Crystal record: Sn3ZnN2 (P63/mmc)

Sn3ZnN2 was built from Ti3ZnN2 (P63/mmc; itself a constructed crystal) by replacing Ti by Sn.

Method
The geometry is from r2SCAN (VASP, 520 eV cutoff) under symmetry constraints. Values from PBEsol (GPAW) and the machine-learned potential PET-MAD-S 1.6 follow a separate relaxation.

Computing times, on virtual CPUs of a shared Intel Xeon server
Method | k-points | One run
r2SCAN (VASP) | 12×12×2 | not given
r2SCAN (GPAW) | 12×12×2 | 8.7 min on 8 CPUs
PBEsol (GPAW) | 12×12×2 | 4.3 min on 8 CPUs
OFR2 (VASP) | 12×12×2 | not given
PET-MAD-S 1.6 | n/a | under 1 s on 1 CPU
One run is the wall time to compute the 12-atom cell from scratch, at fixed geometry with those k-points, plus any analysis of its bands, orbitals and charges, which differs between methods.

A machine-learned potential finds that this structure, once disturbed, distorts and gains at least 147 meV per atom. The density of states is a broadened average over interpolated bands, and can be 20% or more from the value at the Fermi level itself.

Structure
data_Sn3ZnN2
_symmetry_space_group_name_H-M 'P63/mmc'
_symmetry_Int_Tables_number 194
_cell_length_a 3.253
_cell_length_b 3.253
_cell_length_c 21.922
_cell_angle_alpha 90
_cell_angle_beta 90
_cell_angle_gamma 120
loop_
_atom_site_label
_atom_site_fract_x
_atom_site_fract_y
_atom_site_fract_z
N1 0.6667 0.3333 0.0546
Sn1 0 0 0
Sn2 0.3333 0.6667 0.1382
Zn1 0 0 0.25

Stability
At 0 K, PET-MAD-S 1.6 finds it unstable, with imaginary vibration at the zone centre (down to 167i cm⁻¹). In r2SCAN it is unstable against its elements.

Properties
Formation energy (eV/atom): r2SCAN gives 0.433, PBEsol gives 0.318, PET-MAD-S 1.6 gives 0.447
Volume per atom (Å³): r2SCAN gives 16.74, PBEsol gives 16.39, PET-MAD-S 1.6 gives 16.51
Density of states within 0.4 eV of E_F (states/eV per atom): r2SCAN gives 0.26, PBEsol gives 0.27

It has no band gap in r2SCAN.